Relaxed surfaces of TiHf4C5 (R-3m)

Miller indices refer to the conventional cell with roughly a = 3.2 Å, c = 39.5 Å. A slab's termination, or an adsorbate's site, needn't be the most stable one. Unless it was free, the lattice is the bulk crystal's, which may come from another functional.

A (1 0 -1 10) slab (25 C, 20 Hf and 5 Ti atoms), relaxed in r2SCAN:
50
Lattice="3.2448 0 0 0 16.1876 0 0 0 24.2779" pbc="T T F"
C 0 3.205 7.492
C 0 6.512 7.5
C 0 16.101 7.543
Hf 1.622 1.553 7.584
Hf 1.622 4.859 7.564
Hf 1.622 8.17 7.599
C 0 9.816 7.598
C 0 12.855 7.683
Hf 1.622 14.467 7.677
Ti 1.622 11.36 7.788
C 1.622 1.562 9.806
Hf 0 3.202 9.823
C 1.622 4.845 9.789
Hf 0 6.486 9.833
C 1.622 8.121 9.824
Hf 0 9.758 9.88
C 1.622 11.4 9.861
Ti 0 12.952 9.917
C 1.622 14.482 9.895
Hf 0 16.107 9.881
Hf 1.622 1.549 12.13
C 0 3.194 12.114
Hf 1.622 4.832 12.124
C 0 6.468 12.139
Hf 1.622 11.387 12.148
C 0 13.019 12.115
Ti 1.622 14.562 12.139
Hf 1.622 8.103 12.154
C 0 9.742 12.163
C 0 16.104 12.163
C 1.622 1.536 14.417
Hf 0 3.177 14.398
Hf 0 6.45 14.445
Hf 0 13.016 14.397
C 1.622 14.641 14.383
Ti 0 16.171 14.361
C 1.622 4.814 14.454
C 1.622 8.09 14.489
Hf 0 9.733 14.455
C 1.622 11.373 14.472
Ti 1.622 1.576 16.49
C 0 0.08 16.595
Hf 1.622 14.656 16.601
C 0 3.12 16.68
Hf 1.622 4.765 16.679
Hf 1.622 8.077 16.714
Hf 1.622 11.383 16.694
C 0 13.022 16.735
C 0 6.424 16.778
C 0 9.73 16.785
